Relaxed point defects in B3N3H2C4 (R3m)

Each is one defect in a periodic cell, named by the atoms that it adds and removes. Nearby atoms may have rearranged, and its site needn't be the most stable one. Unless it was free, the lattice is the bulk crystal's, which may come from another functional.

One H vacancy (B75C100H49N75, charge +1), relaxed in r2SCAN+rVV10:
299
Lattice="-12.5327 0 0 -6.2664 -10.8536 0 -6.2664 -3.6179 16.5244" pbc="T T T"
B -17.546 -10.134 3.263
B -15.04 -10.133 3.265
B -12.534 -10.133 3.266
B -10.027 -10.133 3.265
B -7.521 -10.134 3.263
N -16.293 -9.41 3.266
N -13.787 -9.41 3.267
N -11.281 -9.41 3.267
N -8.774 -9.41 3.266
N -6.267 -9.41 3.265
B -16.293 -7.963 3.265
B -13.786 -7.963 3.265
B -11.281 -7.963 3.265
B -8.774 -7.963 3.266
B -6.267 -7.964 3.265
N -15.04 -7.24 3.267
N -12.534 -7.24 3.267
N -10.027 -7.24 3.268
N -7.521 -7.24 3.269
N -5.014 -7.24 3.269
B -15.039 -5.793 3.267
B -12.533 -5.793 3.265
B -10.028 -5.793 3.267
B -7.521 -5.793 3.271
B -5.013 -5.793 3.271
N -13.787 -5.069 3.268
N -11.28 -5.069 3.268
N -8.774 -5.069 3.273
N -6.267 -5.069 3.281
N -3.761 -5.069 3.272
B -13.786 -3.622 3.266
B -11.281 -3.622 3.266
B -8.775 -3.622 3.271
B -6.267 -3.622 3.278
B -3.76 -3.622 3.271
N -12.534 -2.899 3.266
N -10.027 -2.898 3.269
N -7.52 -2.898 3.281
N -5.014 -2.898 3.281
N -2.507 -2.898 3.269
B -12.534 -1.451 3.264
B -10.027 -1.451 3.265
B -2.507 -1.451 3.265
B -7.521 -1.45 3.271
B -5.014 -1.45 3.271
N -11.28 -0.728 3.265
N -8.774 -0.728 3.269
N -6.267 -0.728 3.272
N -3.761 -0.727 3.269
N -1.254 -0.728 3.265
H -18.8 -10.852 5.89
H -16.293 -10.852 5.89
H -8.773 -10.852 5.89
H -13.788 -10.848 5.886
H -11.278 -10.849 5.886
H -17.546 -8.682 5.891
H -15.04 -8.682 5.887
H -12.533 -8.681 5.886
H -10.026 -8.682 5.887
H -7.52 -8.682 5.891
H -16.291 -6.515 5.886
H -13.785 -6.511 5.886
H -11.28 -6.511 5.886
H -8.775 -6.514 5.887
H -6.266 -6.531 5.885
H -7.548 -4.356 5.87
H -4.985 -4.355 5.87
H -15.036 -4.34 5.886
H -12.533 -4.339 5.887
H -10.03 -4.34 5.887
H -13.786 -2.169 5.89
H -11.28 -2.169 5.891
H -8.79 -2.159 5.886
H -3.743 -2.159 5.886
H -6.266 -2.136 5.87
C -18.8 -10.852 6.996
C -16.294 -10.852 6.996
C -8.773 -10.852 6.996
C -13.787 -10.849 6.992
C -11.279 -10.849 6.992
C -17.546 -8.683 6.996
C -15.04 -8.682 6.993
C -12.533 -8.681 6.991
C -10.027 -8.681 6.993
C -7.52 -8.682 6.997
C -16.291 -6.513 6.992
C -13.785 -6.511 6.991
C -11.281 -6.511 6.991
C -8.776 -6.513 6.992
C -6.267 -6.524 6.991
C -15.037 -4.342 6.992
C -12.533 -4.34 6.993
C -10.03 -4.341 6.992
C -7.528 -4.345 6.973
C -5.005 -4.345 6.973
C -13.786 -2.169 6.996
C -11.281 -2.169 6.997
C -8.785 -2.162 6.992
C -6.267 -2.16 6.973
C -3.749 -2.163 6.992
C -6.266 -5.062 7.423
C -7.518 -2.893 7.424
C -5.015 -2.894 7.424
C -20.052 -11.576 7.484
C -17.546 -11.576 7.484
C -15.039 -11.572 7.484
C -12.533 -11.569 7.481
C -10.028 -11.572 7.484
C -18.799 -9.405 7.484
C -16.292 -9.405 7.483
C -13.786 -9.402 7.482
C -11.28 -9.402 7.482
C -8.774 -9.405 7.483
C -17.543 -7.235 7.484
C -15.037 -7.235 7.482
C -12.533 -7.234 7.482
C -10.028 -7.235 7.482
C -7.523 -7.235 7.484
C -16.288 -5.067 7.48
C -13.784 -5.065 7.482
C -11.281 -5.065 7.482
C -8.778 -5.066 7.48
C -15.037 -2.896 7.484
C -12.533 -2.894 7.483
C -10.029 -2.896 7.484
C -20.052 -11.576 9.039
C -17.547 -11.576 9.039
C -15.041 -11.576 9.038
C -12.533 -11.572 9.035
C -10.026 -11.576 9.037
C -18.799 -9.406 9.039
C -16.294 -9.406 9.038
C -13.787 -9.404 9.037
C -11.279 -9.404 9.037
C -8.772 -9.406 9.038
C -17.547 -7.235 9.038
C -15.039 -7.235 9.037
C -12.533 -7.234 9.036
C -10.027 -7.235 9.037
C -7.519 -7.235 9.038
C -16.29 -5.066 9.035
C -13.785 -5.064 9.037
C -11.281 -5.064 9.037
C -8.776 -5.065 9.035
C -15.039 -2.892 9.037
C -12.533 -2.891 9.038
C -10.027 -2.892 9.038
C -6.267 -5.059 9.066
C -7.517 -2.895 9.068
C -5.016 -2.894 9.068
C -6.266 -3.615 9.255
C -21.306 -12.299 9.528
C -18.799 -12.299 9.529
C -16.292 -12.299 9.528
C -13.78 -12.289 9.53
C -11.286 -12.288 9.53
C -20.052 -10.129 9.529
C -17.546 -10.129 9.529
C -15.038 -10.127 9.527
C -12.533 -10.124 9.524
C -10.027 -10.127 9.527
C -18.799 -7.957 9.528
C -16.291 -7.958 9.527
C -13.785 -7.957 9.526
C -11.28 -7.957 9.526
C -8.774 -7.957 9.527
C -17.534 -5.787 9.529
C -15.036 -5.789 9.524
C -12.533 -5.788 9.526
C -10.029 -5.789 9.524
C -7.531 -5.786 9.529
C -16.287 -3.627 9.53
C -13.785 -3.618 9.527
C -11.28 -3.618 9.527
C -8.779 -3.627 9.53
H -21.307 -12.3 10.633
H -18.799 -12.3 10.635
H -16.291 -12.3 10.634
H -13.787 -12.281 10.634
H -11.279 -12.28 10.634
H -20.053 -10.128 10.635
H -17.545 -10.128 10.635
H -15.038 -10.128 10.632
H -12.533 -10.127 10.63
H -10.028 -10.128 10.632
H -18.799 -7.956 10.633
H -16.291 -7.957 10.633
H -13.786 -7.957 10.632
H -11.28 -7.957 10.632
H -8.774 -7.957 10.632
H -17.532 -5.795 10.633
H -15.038 -5.788 10.629
H -12.533 -5.787 10.632
H -10.027 -5.788 10.629
H -7.534 -5.795 10.633
H -16.276 -3.625 10.634
H -13.786 -3.618 10.632
H -11.279 -3.618 10.632
H -8.789 -3.625 10.634
N -12.538 -13.033 13.232
B -18.804 -5.074 13.245
N -17.551 -4.35 13.232
N -7.525 -4.35 13.233
B -17.55 -2.902 13.244
B -7.525 -2.902 13.245
B -21.31 -13.755 13.262
B -18.804 -13.755 13.269
B -16.298 -13.755 13.262
N -22.564 -13.032 13.251
N -20.057 -13.032 13.266
N -17.551 -13.032 13.267
N -15.044 -13.032 13.251
B -22.563 -11.584 13.262
B -20.057 -11.584 13.269
B -17.551 -11.584 13.269
B -15.044 -11.584 13.262
B -12.538 -11.584 13.254
N -21.311 -10.861 13.266
N -18.804 -10.861 13.268
N -16.297 -10.861 13.266
N -13.791 -10.861 13.258
N -11.285 -10.862 13.258
B -21.311 -9.414 13.269
B -18.804 -9.414 13.269
B -16.297 -9.414 13.269
B -13.79 -9.413 13.266
B -11.284 -9.414 13.266
N -20.057 -8.691 13.266
N -17.55 -8.69 13.266
N -15.043 -8.69 13.266
N -12.537 -8.69 13.265
N -10.031 -8.691 13.266
B -20.058 -7.244 13.262
B -17.55 -7.244 13.262
B -15.043 -7.243 13.266
B -12.537 -7.243 13.268
B -10.032 -7.244 13.266
N -18.804 -6.52 13.252
N -16.297 -6.52 13.258
N -13.79 -6.519 13.265
N -11.284 -6.519 13.266
N -8.778 -6.52 13.259
B -16.296 -5.073 13.254
B -13.79 -5.072 13.266
B -11.285 -5.073 13.266
B -8.779 -5.074 13.255
N -15.044 -4.349 13.259
N -12.538 -4.349 13.266
N -10.031 -4.349 13.259
N -23.806 -13.738 16.509
N -21.3 -13.738 16.515
N -18.793 -13.738 16.518
N -16.286 -13.737 16.514
N -13.78 -13.738 16.509
B -22.553 -13.014 16.513
B -20.046 -13.014 16.517
B -17.54 -13.014 16.517
B -15.033 -13.014 16.513
B -12.527 -13.014 16.51
N -22.553 -11.567 16.515
N -20.046 -11.567 16.517
N -17.54 -11.567 16.517
N -15.033 -11.567 16.514
N -12.527 -11.567 16.512
B -21.3 -10.843 16.517
B -18.793 -10.843 16.518
B -16.287 -10.843 16.517
B -13.78 -10.843 16.515
B -11.273 -10.844 16.516
N -21.3 -9.396 16.518
N -18.793 -9.396 16.517
N -16.286 -9.396 16.518
N -13.78 -9.396 16.518
N -11.273 -9.396 16.518
B -20.046 -8.673 16.517
B -17.54 -8.673 16.517
B -15.033 -8.673 16.518
B -12.527 -8.673 16.519
B -10.02 -8.673 16.519
N -20.046 -7.225 16.514
N -17.54 -7.225 16.514
N -15.033 -7.225 16.518
N -12.527 -7.225 16.52
N -10.02 -7.225 16.518
B -18.793 -6.502 16.512
B -16.287 -6.502 16.515
B -13.78 -6.502 16.519
B -11.273 -6.502 16.519
B -8.767 -6.502 16.515
N -18.793 -5.055 16.508
N -16.286 -5.055 16.512
N -13.78 -5.055 16.518
N -11.273 -5.055 16.518
N -8.767 -5.055 16.512
B -17.54 -4.331 16.51
B -15.033 -4.331 16.515
B -12.527 -4.331 16.519
B -10.02 -4.331 16.515
B -7.514 -4.331 16.51

N in place of one C atom (B75C99H50N76, charge +1), loosely relaxed in r2SCAN+rVV10:
300
Lattice="-12.5327 0 0 -6.2664 -10.8536 0 -6.2664 -3.6179 16.5244" pbc="T T T"
N -17.541 -10.122 0.01
N -15.034 -10.121 0.005
N -12.527 -10.121 0.002
N -10.021 -10.121 0.005
N -7.514 -10.122 0.01
B -16.287 -9.398 0.006
B -13.781 -9.398 0.003
B -11.274 -9.398 0.002
B -8.768 -9.398 0.006
B -6.261 -9.398 0.009
N -16.287 -7.951 0.005
N -13.781 -7.951 0.002
N -11.274 -7.951 0.001
N -8.768 -7.951 0.005
N -6.261 -7.951 0.007
B -15.034 -7.227 0.003
B -12.528 -7.227 0.001
B -10.021 -7.227 0.002
B -7.515 -7.227 0.005
B -5.008 -7.227 0.005
N -15.034 -5.78 0.003
N -12.527 -5.78 0.002
N -10.021 -5.78 0.002
N -7.514 -5.78 0.004
N -5.008 -5.78 0.004
B -13.781 -5.057 0.002
B -11.274 -5.057 0.002
B -8.768 -5.057 0.003
B -6.261 -5.057 0.003
B -3.755 -5.057 0.003
N -13.781 -3.609 0.005
N -11.274 -3.609 0.005
N -8.768 -3.609 0.004
N -6.261 -3.609 0.003
N -3.754 -3.609 0.004
B -12.528 -2.886 0.006
B -10.021 -2.886 0.005
B -7.514 -2.886 0.003
B -5.008 -2.886 0.003
B -2.501 -2.886 0.005
N -12.527 -1.439 0.01
N -10.021 -1.439 0.007
N -7.514 -1.438 0.004
N -5.008 -1.438 0.004
N -2.501 -1.439 0.007
B -11.274 -0.715 0.009
B -8.768 -0.715 0.005
B -6.261 -0.715 0.003
B -3.755 -0.715 0.005
B -1.248 -0.715 0.009
B -17.547 -10.144 3.296
B -15.04 -10.143 3.276
B -12.535 -10.143 3.268
B -10.03 -10.143 3.277
B -7.525 -10.144 3.297
N -18.802 -9.422 3.313
N -16.296 -9.421 3.286
N -13.789 -9.419 3.27
N -11.282 -9.419 3.271
N -8.775 -9.42 3.286
B -16.295 -7.972 3.276
B -13.789 -7.972 3.267
B -11.282 -7.972 3.268
B -8.776 -7.972 3.277
B -6.269 -7.972 3.287
N -15.043 -7.249 3.271
N -12.535 -7.248 3.268
N -10.028 -7.249 3.272
N -7.521 -7.25 3.282
N -5.017 -7.25 3.281
B -15.043 -5.802 3.269
B -12.535 -5.801 3.268
B -10.028 -5.801 3.269
B -7.521 -5.801 3.273
B -5.017 -5.802 3.272
N -13.79 -5.078 3.272
N -11.281 -5.078 3.272
N -8.774 -5.078 3.272
N -6.269 -5.078 3.272
N -3.764 -5.078 3.271
B -13.79 -3.632 3.277
B -11.281 -3.632 3.277
B -8.774 -3.632 3.273
B -6.269 -3.631 3.269
B -3.764 -3.632 3.272
N -12.536 -2.909 3.287
N -10.028 -2.908 3.281
N -7.522 -2.907 3.272
N -5.016 -2.907 3.272
N -2.51 -2.908 3.281
B -12.536 -1.464 3.296
B -10.026 -1.462 3.286
B -7.521 -1.46 3.272
B -5.017 -1.46 3.272
B -2.512 -1.462 3.287
N -13.789 -0.738 3.313
N -11.283 -0.738 3.313
N -8.776 -0.737 3.281
N -6.269 -0.736 3.27
N -3.762 -0.737 3.281
H -16.312 -10.856 5.89
H -13.79 -10.852 5.885
H -11.279 -10.852 5.885
H -8.757 -10.857 5.89
H -17.559 -8.696 5.89
H -15.044 -8.684 5.887
H -12.535 -8.682 5.886
H -10.026 -8.684 5.887
H -7.51 -8.695 5.89
H -16.295 -6.514 5.885
H -13.788 -6.512 5.886
H -11.281 -6.511 5.886
H -8.775 -6.514 5.886
H -6.269 -6.512 5.885
H -15.039 -4.339 5.886
H -12.535 -4.338 5.888
H -10.03 -4.34 5.886
H -7.522 -4.341 5.885
H -5.015 -4.341 5.885
H -13.781 -2.153 5.891
H -11.288 -2.154 5.891
H -8.775 -2.17 5.885
H -6.268 -2.17 5.885
H -3.761 -2.17 5.885
H -18.8 -10.854 6.012
N -18.801 -10.854 7.045
C -13.789 -10.852 6.991
C -11.28 -10.852 6.991
C -16.301 -10.848 6.996
C -8.768 -10.848 6.995
C -17.547 -8.691 6.996
C -15.041 -8.682 6.994
C -12.535 -8.682 6.992
C -10.029 -8.682 6.994
C -7.524 -8.691 6.995
C -16.294 -6.514 6.991
C -13.788 -6.512 6.992
C -11.282 -6.512 6.992
C -8.776 -6.514 6.992
C -6.269 -6.512 6.99
C -15.04 -4.341 6.991
C -12.535 -4.342 6.994
C -10.03 -4.341 6.991
C -7.522 -4.341 6.991
C -5.015 -4.341 6.99
C -13.779 -2.167 6.996
C -11.29 -2.168 6.997
C -8.775 -2.171 6.991
C -6.268 -2.171 6.99
C -3.762 -2.171 6.99
C -20.07 -11.586 7.51
C -17.532 -11.586 7.51
C -15.042 -11.579 7.481
C -12.534 -11.579 7.48
C -10.027 -11.58 7.481
C -18.802 -9.387 7.509
C -16.294 -9.405 7.487
C -13.788 -9.406 7.481
C -11.281 -9.406 7.481
C -8.776 -9.405 7.486
C -17.551 -7.235 7.481
C -15.042 -7.235 7.481
C -12.535 -7.235 7.481
C -10.028 -7.235 7.481
C -7.519 -7.235 7.482
C -16.296 -5.064 7.481
C -13.788 -5.064 7.481
C -11.281 -5.064 7.482
C -8.773 -5.064 7.481
C -6.268 -5.064 7.481
C -15.043 -2.891 7.481
C -12.535 -2.896 7.487
C -10.026 -2.892 7.481
C -7.521 -2.894 7.481
C -5.015 -2.894 7.481
C -15.041 -11.575 9.036
C -12.535 -11.575 9.036
C -10.028 -11.574 9.036
C -16.292 -9.405 9.041
C -13.787 -9.405 9.036
C -11.282 -9.405 9.036
C -8.777 -9.405 9.041
C -17.546 -7.236 9.036
C -15.04 -7.235 9.036
C -12.535 -7.235 9.036
C -10.03 -7.235 9.037
C -7.523 -7.236 9.037
C -16.293 -5.065 9.036
C -13.788 -5.066 9.037
C -11.282 -5.066 9.037
C -8.776 -5.065 9.036
C -6.268 -5.064 9.036
C -15.039 -2.894 9.037
C -12.534 -2.896 9.042
C -10.03 -2.894 9.037
C -7.522 -2.894 9.036
C -5.015 -2.894 9.036
C -20.051 -11.575 9.053
C -17.55 -11.575 9.054
C -18.801 -9.409 9.052
C -21.311 -12.302 9.527
C -18.801 -12.305 9.539
C -16.29 -12.302 9.528
C -13.788 -12.3 9.522
C -11.281 -12.3 9.522
C -20.058 -10.127 9.538
C -17.544 -10.127 9.538
C -15.038 -10.128 9.528
C -12.534 -10.129 9.525
C -10.03 -10.128 9.528
C -18.801 -7.954 9.527
C -16.292 -7.957 9.527
C -13.787 -7.958 9.527
C -11.282 -7.958 9.527
C -8.777 -7.957 9.528
C -17.547 -5.788 9.522
C -15.041 -5.788 9.525
C -12.534 -5.789 9.527
C -10.028 -5.788 9.526
C -7.521 -5.788 9.523
C -16.294 -3.617 9.522
C -13.788 -3.62 9.528
C -11.281 -3.62 9.528
C -8.775 -3.617 9.523
C -6.268 -3.617 9.523
H -21.308 -12.3 10.631
H -18.801 -12.305 10.643
H -16.293 -12.3 10.632
H -13.787 -12.3 10.628
H -11.282 -12.3 10.628
H -20.058 -10.126 10.641
H -17.544 -10.126 10.641
H -15.037 -10.13 10.633
H -12.534 -10.13 10.631
H -10.032 -10.13 10.633
H -18.801 -7.959 10.631
H -16.293 -7.955 10.632
H -13.787 -7.958 10.632
H -11.282 -7.958 10.632
H -8.776 -7.955 10.633
H -17.547 -5.787 10.628
H -15.042 -5.788 10.631
H -12.535 -5.789 10.632
H -10.027 -5.788 10.631
H -7.521 -5.787 10.628
H -16.295 -3.617 10.628
H -13.79 -3.62 10.633
H -11.279 -3.62 10.633
H -8.774 -3.617 10.628
H -6.268 -3.617 10.629
B -23.817 -13.752 13.273
B -21.31 -13.753 13.273
B -18.804 -13.753 13.273
B -16.297 -13.753 13.273
B -13.79 -13.752 13.273
N -22.563 -13.029 13.271
N -20.057 -13.029 13.27
N -17.55 -13.029 13.27
N -15.044 -13.029 13.271
N -12.537 -13.029 13.272
B -22.564 -11.582 13.273
B -20.057 -11.582 13.272
B -17.55 -11.582 13.272
B -15.043 -11.582 13.273
B -12.537 -11.582 13.273
N -21.31 -10.858 13.27
N -18.804 -10.858 13.268
N -16.297 -10.858 13.269
N -13.791 -10.858 13.272
N -11.284 -10.858 13.272
B -21.31 -9.411 13.273
B -18.804 -9.41 13.272
B -16.297 -9.41 13.272
B -13.79 -9.411 13.274
B -11.284 -9.411 13.274
N -20.057 -8.687 13.27
N -17.55 -8.687 13.269
N -15.044 -8.687 13.271
N -12.537 -8.687 13.273
N -10.031 -8.687 13.272
B -20.057 -7.24 13.273
B -17.55 -7.239 13.272
B -15.044 -7.24 13.274
B -12.537 -7.24 13.274
B -10.031 -7.24 13.274
N -18.804 -6.516 13.271
N -16.297 -6.516 13.272
N -13.791 -6.516 13.273
N -11.284 -6.516 13.273
N -8.777 -6.516 13.272
B -18.803 -5.069 13.273
B -16.297 -5.069 13.273
B -13.791 -5.07 13.274
B -11.284 -5.07 13.274
B -8.777 -5.069 13.273
N -17.55 -4.346 13.272
N -15.044 -4.346 13.272
N -12.537 -4.346 13.272
N -10.031 -4.346 13.272
N -7.524 -4.346 13.271

One interstitial H atom (B75C100H51N75, charge +1), relaxed in r2SCAN+rVV10:
301
Lattice="-12.5327 0 0 -6.2664 -10.8536 0 -6.2664 -3.6179 16.5244" pbc="T T T"
N -17.538 -10.124 0.013
N -15.031 -10.124 0.006
N -12.525 -10.124 0
N -10.019 -10.124 0.004
N -7.512 -10.123 0.01
B -16.285 -9.401 0.014
B -13.779 -9.402 0.007
B -11.271 -9.402 0.004
B -8.765 -9.401 0.011
B -6.259 -9.4 0.017
N -16.285 -7.953 0.006
N -8.765 -7.953 0.003
N -6.259 -7.953 0.012
B -15.034 -7.229 0.007
B -12.525 -7.229 0.003
B -10.017 -7.229 0.003
B -7.511 -7.229 0.014
B -5.006 -7.229 0.016
N -15.031 -5.782 0
N -7.512 -5.782 0.008
N -5.005 -5.782 0.01
B -13.78 -5.057 0.005
B -11.27 -5.057 0.003
B -8.764 -5.058 0.011
B -6.259 -5.058 0.015
B -3.753 -5.058 0.013
N -13.778 -3.612 0.004
N -11.271 -3.612 0.003
N -8.765 -3.612 0.008
N -6.259 -3.612 0.01
N -3.752 -3.611 0.009
B -12.525 -2.887 0.011
B -10.018 -2.888 0.013
B -7.511 -2.888 0.015
B -5.006 -2.888 0.015
B -2.5 -2.888 0.014
N -12.525 -1.441 0.01
N -10.018 -1.441 0.012
N -7.512 -1.441 0.01
N -5.005 -1.441 0.009
N -2.499 -1.441 0.01
B -11.272 -0.717 0.017
B -8.765 -0.718 0.015
B -6.259 -0.719 0.013
B -3.752 -0.718 0.014
B -1.246 -0.717 0.016
B -17.547 -10.136 3.272
B -15.04 -10.136 3.271
B -12.533 -10.136 3.27
B -10.027 -10.136 3.271
B -7.52 -10.136 3.273
N -16.293 -9.412 3.27
N -13.787 -9.412 3.267
N -11.28 -9.412 3.268
N -8.774 -9.412 3.271
N -6.267 -9.412 3.273
B -16.293 -7.965 3.271
B -13.787 -7.965 3.268
B -11.28 -7.965 3.269
B -8.773 -7.965 3.271
B -6.267 -7.965 3.273
N -15.04 -7.241 3.267
N -12.533 -7.241 3.264
N -10.027 -7.241 3.268
N -7.52 -7.241 3.271
N -5.014 -7.241 3.271
B -15.04 -5.794 3.27
B -12.533 -5.794 3.269
B -10.027 -5.794 3.271
B -7.52 -5.794 3.273
B -5.014 -5.794 3.272
N -13.787 -5.071 3.268
N -11.28 -5.071 3.268
N -8.774 -5.071 3.271
N -6.267 -5.071 3.272
N -3.761 -5.071 3.27
B -13.787 -3.623 3.271
B -11.28 -3.623 3.271
B -8.773 -3.623 3.272
B -6.267 -3.623 3.273
B -3.761 -3.623 3.272
N -12.533 -2.9 3.271
N -10.027 -2.9 3.271
N -7.52 -2.9 3.272
N -5.014 -2.9 3.272
N -2.507 -2.9 3.271
B -12.533 -1.453 3.273
B -10.027 -1.453 3.272
B -7.52 -1.453 3.272
B -5.014 -1.453 3.272
B -2.507 -1.453 3.272
N -11.28 -0.729 3.272
N -8.774 -0.729 3.271
N -6.267 -0.729 3.27
N -3.76 -0.729 3.271
N -1.254 -0.729 3.272
H -18.799 -10.855 5.889
H -16.291 -10.855 5.89
H -13.785 -10.855 5.892
H -11.281 -10.855 5.892
H -8.775 -10.855 5.89
H -17.545 -8.682 5.889
H -15.038 -8.683 5.891
H -12.533 -8.684 5.892
H -10.028 -8.683 5.891
H -7.521 -8.682 5.89
H -16.292 -6.512 5.892
H -13.786 -6.514 5.892
H -11.28 -6.514 5.892
H -8.774 -6.512 5.892
H -6.267 -6.512 5.891
H -15.04 -4.344 5.892
H -12.533 -4.345 5.891
H -10.026 -4.344 5.892
H -7.52 -4.343 5.892
H -5.014 -4.343 5.892
H -13.788 -2.174 5.89
H -11.278 -2.174 5.89
H -8.772 -2.173 5.891
H -6.267 -2.172 5.892
H -3.761 -2.173 5.891
C -18.8 -10.855 6.994
C -16.292 -10.855 6.995
C -13.786 -10.855 6.998
C -11.28 -10.855 6.998
C -8.775 -10.855 6.995
C -17.546 -8.683 6.995
C -15.039 -8.684 6.997
C -12.533 -8.684 6.998
C -10.028 -8.684 6.997
C -7.521 -8.683 6.995
C -16.293 -6.513 6.998
C -13.786 -6.514 6.998
C -11.28 -6.514 6.998
C -8.774 -6.513 6.998
C -6.267 -6.512 6.997
C -15.04 -4.343 6.998
C -12.533 -4.344 6.997
C -10.026 -4.343 6.998
C -7.52 -4.343 6.998
C -5.014 -4.343 6.998
C -13.787 -2.173 6.995
C -11.279 -2.173 6.995
C -8.773 -2.173 6.997
C -6.267 -2.172 6.998
C -3.761 -2.173 6.997
C -20.053 -11.579 7.48
C -17.546 -11.579 7.48
C -15.039 -11.579 7.484
C -12.533 -11.579 7.485
C -10.027 -11.579 7.484
C -18.799 -9.407 7.48
C -16.292 -9.407 7.481
C -13.786 -9.408 7.485
C -11.28 -9.408 7.485
C -8.774 -9.407 7.481
C -17.546 -7.236 7.484
C -15.039 -7.237 7.485
C -12.533 -7.237 7.486
C -10.027 -7.237 7.485
C -7.519 -7.236 7.484
C -16.293 -5.066 7.485
C -13.786 -5.067 7.485
C -11.28 -5.067 7.485
C -8.773 -5.066 7.486
C -6.267 -5.066 7.486
C -15.04 -2.896 7.484
C -12.533 -2.896 7.482
C -10.026 -2.896 7.484
C -7.52 -2.896 7.486
C -5.014 -2.896 7.486
C -20.055 -11.579 9.037
C -17.545 -11.579 9.037
C -15.039 -11.578 9.04
C -12.533 -11.578 9.041
C -10.028 -11.578 9.04
C -18.8 -9.406 9.037
C -16.291 -9.407 9.037
C -13.786 -9.408 9.041
C -11.28 -9.408 9.041
C -8.776 -9.407 9.037
C -17.546 -7.236 9.04
C -15.039 -7.237 9.041
C -12.533 -7.237 9.042
C -10.027 -7.237 9.041
C -7.521 -7.236 9.04
C -16.293 -5.067 9.041
C -13.786 -5.067 9.041
C -11.28 -5.067 9.041
C -8.774 -5.067 9.042
C -6.267 -5.066 9.042
C -15.04 -2.897 9.04
C -12.533 -2.899 9.038
C -10.026 -2.897 9.04
C -7.52 -2.896 9.042
C -5.014 -2.896 9.042
C -21.307 -12.302 9.525
C -18.799 -12.302 9.516
C -16.292 -12.302 9.525
C -13.786 -12.302 9.529
C -11.28 -12.302 9.529
C -20.053 -10.131 9.516
C -17.546 -10.131 9.516
C -15.039 -10.131 9.527
C -12.533 -10.131 9.529
C -10.027 -10.131 9.527
C -18.799 -7.959 9.525
C -16.293 -7.96 9.527
C -13.786 -7.961 9.528
C -11.28 -7.961 9.529
C -8.773 -7.96 9.527
C -17.546 -5.79 9.529
C -15.04 -5.79 9.529
C -12.533 -5.79 9.529
C -10.026 -5.79 9.529
C -7.52 -5.789 9.529
C -16.293 -3.619 9.529
C -13.787 -3.619 9.527
C -11.279 -3.619 9.527
C -8.773 -3.619 9.529
C -6.267 -3.619 9.53
H -21.309 -12.304 10.634
H -18.8 -12.325 10.629
H -16.29 -12.304 10.634
H -13.786 -12.302 10.636
H -11.28 -12.302 10.636
H -20.073 -10.12 10.629
H -17.527 -10.12 10.629
H -15.039 -10.131 10.635
H -12.533 -10.131 10.636
H -10.027 -10.131 10.635
H -18.799 -7.957 10.634
H -16.292 -7.96 10.635
H -13.786 -7.961 10.636
H -11.28 -7.961 10.636
H -8.774 -7.96 10.635
H -17.546 -5.79 10.636
H -15.039 -5.79 10.636
H -12.533 -5.79 10.636
H -10.027 -5.79 10.636
H -7.52 -5.79 10.636
H -16.293 -3.619 10.636
H -13.786 -3.62 10.635
H -11.28 -3.62 10.635
H -8.774 -3.619 10.636
H -6.267 -3.619 10.638
H -18.795 -10.873 11.924
N -18.797 -10.87 12.975
B -20.107 -11.626 13.238
B -17.487 -11.626 13.238
B -18.797 -9.357 13.236
N -22.56 -13.042 13.305
N -20.055 -13.042 13.288
N -17.54 -13.042 13.287
N -15.035 -13.042 13.304
N -12.531 -13.042 13.296
B -22.572 -11.6 13.307
B -15.023 -11.6 13.305
B -12.531 -11.597 13.302
N -21.307 -10.872 13.289
N -16.287 -10.872 13.287
N -13.783 -10.871 13.302
N -11.279 -10.871 13.303
B -21.311 -9.418 13.288
B -16.284 -9.418 13.286
B -13.782 -9.424 13.297
B -11.28 -9.424 13.298
N -20.05 -8.695 13.286
N -17.545 -8.695 13.286
N -15.04 -8.701 13.292
N -12.531 -8.7 13.295
N -10.022 -8.701 13.295
B -12.531 -7.252 13.295
B -20.052 -7.236 13.305
B -17.543 -7.236 13.304
B -15.038 -7.249 13.297
B -10.024 -7.249 13.299
N -18.797 -6.525 13.302
N -16.291 -6.526 13.301
N -13.785 -6.528 13.294
N -11.277 -6.528 13.296
N -8.771 -6.526 13.304
B -18.797 -5.076 13.298
B -16.294 -5.079 13.301
B -13.787 -5.082 13.297
B -11.275 -5.082 13.298
B -8.768 -5.079 13.303
N -17.545 -4.357 13.296
N -15.04 -4.358 13.302
N -12.531 -4.354 13.293
N -10.023 -4.358 13.303
N -7.517 -4.357 13.296
B -17.548 -2.913 13.299
B -15.051 -2.92 13.306
B -12.531 -2.919 13.287
B -10.011 -2.92 13.305
B -7.513 -2.913 13.299
N -20.044 -11.571 16.513
N -17.538 -11.571 16.507
N -18.791 -9.4 16.509
N -16.285 -9.4 16.521
